Relaxed structures from a DFT study of interstitial H near the interface of Hf0.5Zr0.5O2/SiO2 on Si(001)

They can include metastable forms and reference structures, such as a clean host or a free molecule. Learned potentials proposed many of the starting structures, and made any amorphous part.

A periodic cell (H5Hf17O130Si122Zr16, charge -1), relaxed in r2SCAN:
290
Lattice="10.8885 0 0 0 10.8885 0 1.0861 -0.355 38.0228" pbc="T T T"
O 2.856 2.716 0.19
O 8.32 8.106 0.227
Si 4.032 3.845 0.317
Si 9.464 9.262 0.264
Si 1.59 1.714 0.422
Si 2.012 7.034 0.362
Si 4.112 9.379 0.422
Si 7.216 6.946 0.495
Si 7.514 1.793 0.56
Si 9.191 3.572 0.6
Si 0.251 8.137 1.537
Si 2.834 0.04 1.623
Si 8.488 0.016 1.715
Si 5.685 2.772 1.666
Si 3.026 5.46 1.733
Si 5.642 8.177 1.74
Si 8.322 5.37 1.81
Si 0.103 2.753 1.858
Si 4.28 1.368 2.985
Si 9.796 6.788 3.003
Si 1.536 9.518 3.003
Si 7.039 9.563 3.046
Si 1.562 4.149 3.078
Si 4.347 6.799 3.136
Si 9.785 1.288 3.201
Si 6.936 4.094 3.171
Si 5.638 0.016 4.392
Si 2.936 2.733 4.383
Si 2.92 8.183 4.398
Si 8.412 8.161 4.373
Si 8.356 2.699 4.455
Si 0.221 5.483 4.451
Si 5.652 5.462 4.542
Si 0.263 10.83 4.498
Si 1.613 1.367 5.796
Si 6.987 1.354 5.795
Si 4.258 4.076 5.812
Si 9.741 4.087 5.789
Si 1.576 6.839 5.795
Si 7.066 6.833 5.813
Si 4.293 9.538 5.776
Si 9.742 9.493 5.804
Si 8.37 -0.009 7.128
Si 0.224 2.724 7.145
Si 2.919 5.467 7.15
Si 2.959 0.016 7.172
Si 5.644 2.726 7.151
Si 8.4 5.447 7.176
Si 0.213 8.156 7.176
Si 5.671 8.187 7.151
Si 4.321 1.379 8.541
Si 9.726 1.358 8.491
Si 1.57 4.111 8.51
Si 7.007 4.08 8.513
Si 4.304 6.806 8.508
Si 1.578 9.527 8.513
Si 7.036 9.543 8.523
Si 9.752 6.805 8.554
Si 11.067 -0.022 9.848
Si 5.702 0.026 9.887
Si 8.358 2.706 9.869
Si 2.964 2.783 9.859
Si 5.658 5.444 9.88
Si 11.106 5.441 9.905
Si 2.96 8.179 9.872
Si 8.377 8.175 9.9
Si 1.57 1.379 11.099
Si 9.693 4.082 11.22
Si 1.595 6.821 11.238
Si 6.998 6.813 11.247
Si 4.361 9.537 11.217
Si 7.037 1.361 11.308
Si 4.328 4.107 11.296
Si 9.717 9.537 11.289
Si 2.975 0.085 12.43
Si 11.071 2.656 12.463
Si 2.977 5.52 12.63
Si 8.347 5.457 12.603
Si 11.123 8.175 12.603
Si 8.342 -0.035 12.72
Si 5.691 2.733 12.684
Si 5.689 8.186 12.652
Si 1.543 4.045 13.737
Si 1.677 9.609 13.781
Si 4.291 1.315 13.955
Si 9.794 1.327 13.962
Si 9.743 6.815 13.953
Si 7.021 4.122 14.068
Si 4.264 6.93 14.074
Si 7.014 9.484 14.176
Si 2.642 2.525 15.096
Si 10.952 5.188 15.099
Si 0.569 0.189 15.203
Si 8.738 2.967 15.232
Si 5.856 5.778 15.342
Si 3.292 8.786 15.26
Si 5.112 10.408 15.267
Si 8.258 7.852 15.484
O 1.58 1.399 15.626
O 9.859 4.088 15.698
O 7.076 6.77 15.788
H 0.86 5.823 16.17
O 3.077 3.329 16.435
O 8.2 2.192 16.563
O 11.224 10.268 16.609
H 5.392 -0.044 16.664
O 5.095 5.445 16.74
O 2.517 8.683 16.73
O 8.939 8.126 16.955
Si 1.311 9.389 17.592
O 6.498 3.611 17.863
Si 2.601 3.395 17.987
O 10.042 5.941 17.982
Si 7.865 2.758 18.05
O 1.078 4.001 18.073
Si 5.321 4.686 18.147
Si 9.804 7.532 18.213
O 11.25 8.259 18.246
O 9.238 3.509 18.524
O 2.676 1.917 18.606
O 3.839 4.228 18.655
Si 10.518 4.531 18.659
O 1.987 10.287 18.75
O 7.413 1.58 19.028
O 5.955 5.617 19.301
Si 2.086 0.79 19.597
O 9.015 7.785 19.626
O 0.578 1.296 19.944
O 6.644 10.141 20.019
O 10.769 4.805 20.217
Si 7.52 0.606 20.309
O 9.123 0.317 20.435
Si 6.4 5.273 20.829
O 2.956 0.634 20.935
Si 10.376 1.075 21.096
O 7.853 4.625 21.081
Si 9.23 8.069 21.222
Hf 6.002 8.882 21.382
O 5.303 4.232 21.455
O 6.393 6.759 21.493
O 10.431 9.019 21.523
O 7.094 1.26 21.706
O 3.276 5.817 21.679
Zr 9.759 4.531 21.849
O 10.03 2.47 21.914
O 4.142 8.298 21.884
O 9.369 6.67 22.082
O 7.901 8.665 22.052
O 2.877 3.201 22.206
Si 3.912 4.428 22.229
O 1.562 7.737 22.181
O 10.987 0.325 22.395
Si 3.034 7.239 22.398
O 5.356 10.37 22.621
Hf 3.213 1.117 22.861
O 11.336 4.833 23.182
Zr 0.697 9.275 23.152
Zr 7.623 6.725 23.36
O 2.583 10.03 23.358
Hf 6.548 0.925 23.604
O 4.918 2.039 23.601
O 1.608 1.854 23.771
O 6.479 5.112 23.797
O 3.85 4.689 23.874
O 8.882 4.917 23.939
Hf 10.446 1.594 24.011
O 8.415 2.011 24.049
O 5.891 7.702 24.036
O 3.357 7.265 24.073
Hf 1.896 3.853 24.225
Zr 4.434 9.277 24.192
O 11.497 7.854 24.706
O 10.642 -0.217 24.803
Zr 10.452 6.039 24.804
O 8.766 7.489 24.838
O 6.29 10.179 24.909
Zr 7.512 3.666 25.002
Hf 5.054 6.009 24.996
O 3.778 0.392 25.174
O 11.022 3.127 25.309
O 1.425 5.505 25.52
O 6.552 1.724 25.607
O 5.62 4.116 25.883
O 2.733 3.053 25.959
Zr 4.61 2.306 26.117
Hf 2.159 7.344 26.057
O 3.727 8.766 26.094
O 6.721 6.308 26.317
O 3.787 6.057 26.562
O 8.653 9.731 26.601
O 9.817 6.022 26.68
Hf 10.534 10.47 26.848
Zr 6.813 10.615 26.816
O 1.497 0.802 26.913
O 8.041 3.774 26.893
Hf 8.315 7.585 26.856
O 1.252 9.121 26.936
Zr 3.041 10.468 26.981
O 9.986 1.509 27.101
Hf 0.956 2.739 27.217
O 4.812 0.678 27.489
O 6.535 8.756 27.646
Zr 6.478 4.865 27.862
O 4.996 3.316 28.141
O 1.899 6.896 28.12
O 7.398 1.101 28.165
O 9.932 7.908 28.183
O 10.429 3.945 28.262
Hf 8.884 2.534 28.431
O 2.306 3.753 28.414
Zr 3.302 5.51 28.559
O 7.986 6.17 28.563
Hf 9.911 5.849 28.875
O 5.211 6.289 28.904
O 10.606 10.354 28.94
O 2.754 9.681 28.968
Zr 11.682 8.521 29.077
Zr 5.735 1.719 29.379
O 0.996 1.831 29.401
O 7.271 3.509 29.38
Hf 5.804 8.232 29.466
O 5.458 10.355 29.778
O 3.783 1.427 30.012
O 11.091 6.901 30.227
O 9.39 1.982 30.323
Hf 2.404 2.9 30.302
H 7.19 1.401 30.538
O 3.055 5.008 30.485
O 7.394 8.135 30.489
Hf 3.636 10.297 30.594
Zr 10.885 0.519 30.669
O 9.455 4.711 30.779
O 4.394 8.358 30.94
O 11.748 9.353 31
O 5.632 2.819 31.341
Zr 7.787 3.125 31.409
O 0.978 3.735 31.57
O 1.977 0.841 31.708
Si 10.493 4.491 31.98
Si 7.689 8.389 32.055
O 7.118 4.924 32.186
Hf 11.14 7.847 32.233
O 3.282 3.286 32.346
O 2.361 7.204 32.345
O 9.157 7.861 32.342
O 9.8 0.143 32.353
O 7.409 9.935 32.413
Zr 2.406 5.162 32.526
Si 4.739 2.681 32.669
O 11.154 5.784 32.708
O 7.685 1.707 32.808
O 3.294 9.834 32.761
O 6.488 7.574 32.877
Si 8.332 0.248 33.017
O 4.32 1.137 33.028
O 4.734 5.918 33.048
Hf 4.07 7.897 33.012
Si 2.814 0.472 33.077
O 9.793 3.533 33.125
Si 6.385 5.904 33.188
O 5.388 3.387 33.992
O 11.205 8.709 34.032
O 1.987 0.741 34.413
O 2.394 5.215 34.504
O 7.185 5.827 34.622
O 8.229 0.044 34.65
Si 9.999 3.413 34.77
O 3.415 7.621 34.893
O 11.519 2.846 35.153
O 9.656 4.888 35.34
O 8.818 2.491 35.35
O 9.27 7.447 35.356
Si 1.966 1.927 35.527
O 3.483 2.54 35.482
Si 5.104 2.822 35.496
Si 2.444 6.467 35.519
Si 10.759 8.135 35.457
Si 7.808 1.249 35.639
O 6.202 1.608 35.636
Si 8.503 6.03 35.55
O 11.837 7.002 35.871
O 5.433 3.823 36.75
O 10.792 9.233 36.696
O 1.863 1.244 37.006
O 2.894 5.887 36.983
O 8.15 0.786 37.15
O 7.909 5.954 37.071
H 5.849 9.602 37.24
H 10.771 3.654 37.302
O 4.114 7.891 37.974

A periodic cell (H5Hf17O130Si122Zr16, charge -1), relaxed in r2SCAN:
290
Lattice="10.8885 0 0 0 10.8885 0 1.0861 -0.355 38.0228" pbc="T T T"
O 2.863 2.726 0.19
O 8.327 8.116 0.233
Si 4.042 3.852 0.308
Si 9.469 9.274 0.269
Si 1.598 1.728 0.436
Si 2.01 7.042 0.397
Si 4.114 9.383 0.436
Si 7.217 6.963 0.507
Si 7.523 1.797 0.563
Si 9.197 3.577 0.613
Si 2.837 0.048 1.632
Si 0.25 8.15 1.555
Si 8.492 0.023 1.724
Si 5.69 2.777 1.664
Si 3.038 5.46 1.743
Si 8.323 5.379 1.813
Si 5.646 8.188 1.756
Si 0.109 2.761 1.873
Si 4.285 1.375 2.991
Si 9.796 6.794 3.012
Si 1.539 9.527 3.016
Si 1.57 4.154 3.089
Si 4.353 6.803 3.147
Si 7.045 9.572 3.058
Si 9.789 1.293 3.211
Si 6.939 4.098 3.174
Si 5.64 0.023 4.4
Si 2.94 2.735 4.393
Si 2.922 8.187 4.406
Si 8.414 8.165 4.384
Si 8.358 2.703 4.462
Si 0.224 5.488 4.458
Si 0.265 10.834 4.51
Si 5.656 5.463 4.55
Si 1.616 1.37 5.806
Si 6.989 1.359 5.803
Si 4.261 4.079 5.82
Si 9.743 4.09 5.795
Si 1.577 6.842 5.803
Si 7.068 6.834 5.822
Si 4.295 9.541 5.783
Si 9.743 9.495 5.814
Si 8.37 -0.008 7.136
Si 2.96 0.016 7.18
Si 0.224 2.726 7.153
Si 5.644 2.727 7.16
Si 8.401 5.448 7.184
Si 2.918 5.468 7.156
Si 0.213 8.156 7.184
Si 5.671 8.188 7.158
Si 4.321 1.379 8.547
Si 9.725 1.357 8.498
Si 1.57 4.112 8.517
Si 7.007 4.08 8.52
Si 4.303 6.806 8.514
Si 1.577 9.527 8.521
Si 7.035 9.543 8.529
Si 9.752 6.805 8.561
Si 5.7 0.024 9.893
Si 11.065 -0.024 9.855
Si 8.356 2.704 9.875
Si 2.961 2.781 9.866
Si 5.656 5.442 9.886
Si 11.104 5.439 9.912
Si 2.958 8.177 9.879
Si 8.375 8.172 9.906
Si 1.567 1.377 11.105
Si 9.69 4.078 11.226
Si 1.592 6.818 11.243
Si 4.358 9.535 11.222
Si 7.035 1.358 11.314
Si 4.325 4.103 11.302
Si 6.996 6.81 11.253
Si 9.714 9.534 11.295
Si 2.971 0.08 12.435
Si 11.066 2.651 12.47
Si 8.341 5.449 12.609
Si 2.971 5.515 12.634
Si 11.118 8.169 12.608
Si 8.338 -0.04 12.725
Si 5.687 2.728 12.69
Si 5.684 8.182 12.654
Si 1.539 4.039 13.744
Si 1.673 9.603 13.784
Si 4.287 1.308 13.96
Si 9.788 1.32 13.969
Si 9.738 6.807 13.957
Si 7.016 4.115 14.076
Si 4.259 6.925 14.073
Si 7.007 9.479 14.179
Si 2.635 2.516 15.101
Si 10.946 5.18 15.106
Si 0.563 0.179 15.206
Si 8.731 2.957 15.243
Si 5.847 5.772 15.345
Si 3.287 8.777 15.262
Si 5.105 10.4 15.272
Si 8.249 7.845 15.481
O 1.574 1.39 15.629
O 9.854 4.078 15.706
O 7.066 6.765 15.792
H 0.857 5.815 16.175
O 3.068 3.317 16.441
O 8.192 2.181 16.574
O 11.218 10.256 16.611
H 5.386 -0.052 16.67
O 5.075 5.444 16.738
O 2.507 8.665 16.728
O 8.934 8.12 16.948
Si 1.303 9.374 17.593
O 6.487 3.613 17.849
Si 2.59 3.381 17.993
O 10.033 5.929 17.972
Si 7.848 2.756 18.057
O 1.065 3.984 18.076
Si 5.306 4.682 18.144
Si 9.793 7.518 18.206
O 11.239 8.246 18.247
O 9.224 3.501 18.53
O 2.668 1.904 18.614
O 3.827 4.218 18.657
Si 10.507 4.522 18.658
O 1.987 10.27 18.746
O 7.375 1.594 19.045
O 5.939 5.612 19.297
Si 2.081 0.769 19.599
O 8.99 7.764 19.612
O 0.573 1.267 19.947
O 6.617 10.134 20.005
O 10.758 4.807 20.214
Si 7.499 0.594 20.307
O 9.104 0.307 20.398
Si 6.386 5.269 20.825
O 2.953 0.608 20.936
Si 10.351 1.056 21.082
O 7.838 4.615 21.065
Si 9.214 8.059 21.204
O 5.29 4.225 21.449
Hf 5.981 8.875 21.37
O 6.385 6.76 21.479
O 10.425 9.003 21.482
O 7.093 1.217 21.724
O 3.249 5.794 21.653
Zr 9.738 4.517 21.837
O 4.119 8.279 21.847
O 10.011 2.458 21.888
O 7.89 8.666 22.036
O 9.356 6.666 22.078
O 2.883 3.163 22.196
Si 3.89 4.411 22.21
O 1.537 7.709 22.159
O 10.93 0.298 22.392
Si 3.012 7.22 22.369
O 5.344 10.352 22.628
Hf 3.202 1.091 22.863
Zr 0.674 9.25 23.127
O 11.309 4.8 23.178
O 2.549 10.003 23.316
Zr 7.609 6.742 23.352
Hf 6.561 0.881 23.631
O 4.935 2.018 23.639
O 1.578 1.831 23.738
O 6.47 5.135 23.75
O 3.817 4.674 23.855
O 8.864 4.921 23.934
Hf 10.422 1.578 24
O 8.397 2.02 24.023
O 3.34 7.243 24.043
O 5.871 7.703 24.025
Hf 1.871 3.827 24.228
Zr 4.404 9.256 24.18
O 11.482 7.837 24.686
O 10.603 -0.226 24.808
Zr 10.437 6.034 24.788
O 8.747 7.5 24.844
Zr 7.499 3.674 24.972
Hf 5.019 5.997 24.966
O 6.231 10.162 24.955
O 3.717 0.366 25.106
O 10.995 3.087 25.319
O 1.405 5.483 25.499
O 6.592 1.682 25.632
O 5.607 4.115 25.762
O 2.707 3.012 25.941
Zr 4.601 2.266 25.978
Hf 2.139 7.319 26.052
O 3.687 8.755 26.069
O 6.704 6.295 26.309
O 3.781 6.06 26.565
O 8.595 9.751 26.616
O 9.803 6.004 26.663
Hf 10.489 10.447 26.845
O 1.439 0.788 26.925
O 7.988 3.754 26.897
Hf 8.288 7.603 26.851
O 1.215 9.108 26.906
Zr 2.994 10.458 26.949
Zr 6.75 10.624 26.876
O 9.913 1.477 27.137
Hf 0.918 2.725 27.24
O 4.747 0.644 27.435
O 6.511 8.731 27.662
Zr 6.459 4.882 27.814
O 5.121 3.171 27.85
O 1.82 6.857 28.083
O 9.912 7.924 28.126
O 7.273 1.086 28.321
O 10.367 3.922 28.273
Hf 8.799 2.514 28.427
O 2.288 3.774 28.368
Zr 3.27 5.513 28.613
O 7.992 6.128 28.557
Hf 9.924 5.86 28.827
O 5.196 6.259 28.923
O 2.769 9.578 28.896
Zr 11.687 8.519 29.049
O 10.611 10.342 28.955
Zr 5.516 1.845 29.312
O 0.973 1.877 29.412
O 7.206 3.489 29.463
Hf 5.757 8.247 29.493
H 4.265 3.598 29.835
O 5.368 10.318 29.784
O 3.659 1.321 29.941
O 11.015 6.972 30.221
O 9.263 1.923 30.323
Hf 2.463 2.978 30.288
O 2.673 5.278 30.485
O 7.364 8.139 30.495
Zr 10.913 0.55 30.643
Hf 3.526 10.226 30.585
O 9.539 4.677 30.816
O 4.354 8.323 30.986
O 1.015 9.369 30.971
O 5.863 2.437 31.396
Zr 7.9 3.257 31.459
O 1.968 0.863 31.735
O 1.06 3.661 31.737
Si 10.589 4.494 32.023
Si 7.716 8.419 32.045
O 3.533 3.422 32.162
O 7.074 4.96 32.175
Hf 11.178 7.881 32.217
O 9.183 7.887 32.323
O 9.901 0.106 32.358
O 7.472 9.979 32.379
O 2.366 7.247 32.46
Si 4.843 2.622 32.642
Zr 2.484 5.193 32.565
O 7.86 1.738 32.74
O 11.212 5.821 32.697
O 3.286 9.855 32.801
O 6.522 7.621 32.907
Si 8.429 0.26 33.001
Si 2.778 0.484 33.1
O 4.257 1.18 33.101
O 4.746 5.964 33.086
Hf 4.069 7.953 33.08
O 9.787 3.607 33.164
Si 6.391 5.962 33.209
O 5.448 3.361 33.973
O 11.2 8.734 34.029
O 1.951 0.752 34.439
O 8.267 0.074 34.631
O 2.408 5.224 34.551
O 7.215 5.832 34.618
Si 10.006 3.446 34.808
O 3.443 7.632 34.964
O 11.523 2.874 35.176
O 8.811 2.522 35.36
O 9.67 4.915 35.394
O 9.273 7.473 35.362
Si 1.969 1.946 35.541
O 3.492 2.555 35.468
Si 5.12 2.813 35.481
Si 10.764 8.162 35.456
Si 7.827 1.256 35.639
O 6.215 1.592 35.63
Si 8.514 6.058 35.571
Si 2.447 6.48 35.559
O 11.839 7.03 35.878
O 5.448 3.814 36.737
O 10.793 9.254 36.703
O 1.871 1.269 37.02
O 2.87 5.891 37.026
O 8.172 0.789 37.146
O 7.892 5.989 37.079
H 5.847 9.601 37.249
H 10.785 3.654 37.317
O 4.117 7.891 37.998

A periodic cell (H5Hf17O130Si122Zr16, charge +1), relaxed in HSE06:
290
Lattice="10.8885 0 0 0 10.8885 0 1.0861 -0.355 38.0228" pbc="T T T"
O 2.848 2.742 0.167
O 8.306 8.118 0.197
Si 4.02 3.869 0.33
Si 9.443 9.277 0.275
Si 1.976 7.062 0.41
Si 4.074 9.394 0.437
Si 1.579 1.764 0.466
Si 7.174 6.999 0.518
Si 7.487 1.802 0.559
Si 9.154 3.583 0.63
Si 2.804 0.063 1.632
Si 0.219 8.163 1.565
Si 8.46 0.029 1.714
Si 5.661 2.782 1.668
Si 3.006 5.476 1.746
Si 8.28 5.398 1.805
Si 5.61 8.216 1.765
Si 0.077 2.786 1.887
Si 4.254 1.385 2.99
Si 9.761 6.802 3.008
Si 1.509 9.544 3.016
Si 1.541 4.175 3.097
Si 4.327 6.815 3.146
Si 7.018 9.588 3.06
Si 9.76 1.299 3.202
Si 6.91 4.11 3.168
Si 5.614 0.039 4.395
Si 2.912 2.747 4.387
Si 8.332 2.715 4.446
Si 2.895 8.201 4.397
Si 8.386 8.176 4.377
Si 0.235 -0.042 4.504
Si 0.193 5.506 4.456
Si 5.628 5.472 4.544
Si 1.591 1.379 5.795
Si 6.966 1.373 5.789
Si 4.236 4.087 5.811
Si 9.718 4.098 5.781
Si 7.043 6.842 5.81
Si 1.553 6.858 5.792
Si 9.718 9.504 5.803
Si 4.271 9.551 5.771
Si 8.347 0.005 7.116
Si 5.623 2.737 7.144
Si 11.089 2.736 7.135
Si 2.895 5.48 7.137
Si 5.648 8.197 7.14
Si 2.938 0.025 7.163
Si 8.379 5.456 7.167
Si 11.08 8.168 7.17
Si 4.303 1.383 8.527
Si 9.705 1.366 8.476
Si 1.551 4.121 8.492
Si 6.988 4.088 8.5
Si 4.282 6.814 8.492
Si 9.734 6.812 8.539
Si 1.56 9.535 8.502
Si 7.017 9.552 8.504
Si 11.045 -0.016 9.827
Si 2.945 2.791 9.834
Si 5.685 0.027 9.868
Si 8.338 2.712 9.85
Si 11.091 5.447 9.884
Si 5.637 5.451 9.858
Si 2.942 8.185 9.857
Si 8.358 8.183 9.875
Si 1.554 1.383 11.066
Si 9.678 4.087 11.191
Si 1.578 6.824 11.217
Si 6.981 6.82 11.215
Si 4.349 9.534 11.198
Si 7.021 1.36 11.284
Si 4.309 4.108 11.268
Si 9.698 9.54 11.263
Si 2.962 0.089 12.389
Si 11.054 2.656 12.425
Si 5.67 2.732 12.648
Si 2.961 5.518 12.6
Si 8.335 5.469 12.563
Si 5.678 8.179 12.631
Si 11.102 8.177 12.573
Si 8.324 -0.038 12.693
Si 1.525 4.041 13.698
Si 1.669 9.607 13.733
Si 4.276 1.309 13.916
Si 9.784 1.323 13.921
Si 9.725 6.818 13.926
Si 7.015 4.123 14.009
Si 4.259 6.909 14.048
Si 7.002 9.478 14.151
Si 2.621 2.513 15.046
Si 0.564 0.185 15.15
Si 10.929 5.179 15.054
Si 8.724 2.972 15.171
Si 3.287 8.769 15.195
Si 5.092 10.398 15.221
Si 5.863 5.756 15.31
Si 8.238 7.845 15.464
O 1.565 1.394 15.597
O 9.836 4.085 15.667
O 7.057 6.768 15.771
H 0.824 5.803 16.143
O 3.058 3.326 16.389
O 8.16 2.207 16.505
H 5.357 -0.062 16.625
O 11.214 10.248 16.555
O 5.158 5.36 16.727
O 2.504 8.645 16.667
O 8.908 8.092 16.962
Si 1.3 9.353 17.506
Si 2.588 3.381 17.928
Si 7.875 2.7 18.01
O 6.467 3.494 17.98
O 10.042 5.919 17.998
O 1.071 3.985 18.058
Si 5.317 4.615 18.134
Si 9.806 7.51 18.185
O 11.243 8.243 18.206
O 2.643 1.899 18.546
O 9.227 3.48 18.495
O 3.822 4.191 18.631
Si 10.508 4.493 18.616
O 1.981 10.243 18.678
O 7.549 1.463 18.974
O 5.93 5.548 19.318
Si 2.068 0.746 19.488
O 9.071 7.744 19.649
O 0.572 1.222 19.922
O 6.686 10.07 20
O 10.735 4.711 20.201
Si 7.568 0.53 20.27
O 9.146 0.192 20.518
O 2.961 0.593 20.828
Si 6.383 5.18 20.821
Si 10.413 0.98 21.096
O 7.836 4.556 21.126
Si 9.259 7.97 21.24
Hf 6.038 8.787 21.315
O 5.317 4.137 21.495
O 6.37 6.646 21.534
O 7.099 1.22 21.649
O 3.305 5.747 21.735
O 10.423 8.921 21.659
Zr 9.743 4.421 21.799
O 10.053 2.365 21.93
O 4.193 8.237 21.948
O 7.898 8.527 22.039
O 9.396 6.56 22.101
O 2.871 3.151 22.206
O 1.614 7.683 22.235
Si 3.931 4.352 22.254
O 11.083 0.255 22.393
Si 3.083 7.174 22.435
O 5.461 10.258 22.592
Hf 3.169 1.044 22.716
O 11.314 4.726 23.157
Zr 0.762 9.227 23.174
Zr 7.621 6.603 23.326
O 2.662 10.003 23.341
Hf 6.607 0.857 23.534
O 4.885 1.899 23.589
O 1.645 1.777 23.771
O 3.895 4.549 23.919
O 6.505 5.01 23.923
Hf 10.472 1.52 23.993
O 8.894 4.839 23.961
O 8.444 1.952 24.061
O 3.413 7.167 24.093
O 5.936 7.596 24.096
Hf 1.881 3.788 24.209
Zr 4.517 9.197 24.173
Zr 10.506 6.009 24.669
O 11.51 7.851 24.741
O 8.799 7.4 24.784
O 6.375 10.153 24.88
O 10.625 10.617 24.859
Zr 7.56 3.605 25.073
Hf 5.067 5.939 25.05
O 3.888 0.279 25.239
O 11.037 3.003 25.326
O 1.438 5.469 25.418
O 6.577 1.706 25.562
Zr 4.548 2.24 25.761
O 2.707 3.005 25.966
O 3.676 8.733 26.016
O 5.64 4.063 26.051
Hf 2.173 7.299 26.068
O 6.712 6.416 26.457
O 3.785 6.033 26.578
O 9.91 5.967 26.596
Zr 6.849 -0.166 26.774
Hf 8.504 7.448 26.784
O 8.573 9.619 26.777
Hf 10.56 10.375 26.897
O 1.535 0.711 27.017
O 8.024 3.79 26.97
O 1.362 9.116 27.011
Zr 3.181 10.442 27.012
O 9.95 1.395 27.189
Hf 0.971 2.646 27.229
O 4.663 1.122 27.496
O 5.781 9.387 27.696
Zr 6.547 4.992 27.965
O 1.878 6.794 28.088
O 10.119 7.875 28.079
O 7.225 1.208 28.275
O 10.432 3.895 28.265
O 2.26 3.721 28.415
Hf 8.871 2.526 28.452
O 4.919 3.819 28.599
Zr 3.382 5.416 28.551
O 8.17 6.149 28.568
Hf 10.102 5.848 28.829
O 5.188 6.485 28.915
O 3.146 9.555 28.972
O 10.668 10.269 28.997
Zr 0.957 8.489 29.05
Zr 5.569 1.999 29.293
Hf 5.442 8.414 29.407
O 0.914 1.862 29.488
O 7.308 3.521 29.484
O 3.669 1.513 29.992
O 5.484 -0.129 30.212
O 11.173 6.977 30.215
O 9.259 1.894 30.333
Hf 2.327 2.998 30.335
O 7.174 8.36 30.252
O 2.868 5.142 30.44
Zr 10.845 0.527 30.66
O 9.581 4.724 30.805
Hf 3.383 10.431 30.753
H 6.146 -0.275 30.914
O 1.207 9.436 30.936
O 4.395 8.649 31.119
O 5.818 2.612 31.359
Zr 7.915 3.328 31.488
O 1.925 0.939 31.78
O 1.045 3.779 31.776
Si 7.694 8.51 31.78
O 9.214 8.073 31.934
Si 10.568 4.594 32.07
O 3.489 3.459 32.162
O 7.093 5.015 32.159
Hf 11.193 7.96 32.202
O 7.431 10.073 32.188
O 9.869 0.11 32.371
O 2.402 7.294 32.386
Si 4.812 2.687 32.639
Zr 2.503 5.262 32.561
O 7.819 1.765 32.666
O 11.195 5.93 32.711
O 6.64 7.675 32.743
O 3.157 9.937 32.909
Si 8.376 0.291 32.965
O 4.229 1.21 33.026
O 4.78 6.104 33.044
Hf 4.031 8.043 33.141
Si 2.72 0.584 33.188
O 9.75 3.689 33.167
Si 6.427 6.068 33.155
O 5.405 3.401 33.97
O 11.116 8.75 33.999
O 1.871 0.872 34.479
O 2.449 5.288 34.501
O 8.136 0.08 34.566
O 7.164 5.938 34.59
Si 9.954 3.491 34.835
O 3.383 7.691 34.97
O 11.488 2.984 35.188
O 8.79 2.49 35.278
O 9.226 7.503 35.316
O 3.457 2.619 35.445
O 9.558 4.938 35.408
Si 5.088 2.863 35.499
Si 10.714 8.175 35.453
Si 7.773 1.264 35.623
O 6.171 1.63 35.596
Si 1.924 2.055 35.599
Si 8.44 6.117 35.589
Si 2.414 6.513 35.567
O 11.783 7.014 35.782
O 5.428 3.844 36.746
O 10.786 9.245 36.692
O 1.834 1.351 37.043
O 2.812 5.927 37.018
O 8.144 0.816 37.114
O 7.809 6.062 37.074
H 5.803 9.605 37.242
H 10.717 3.646 37.319
O 4.084 7.899 37.986
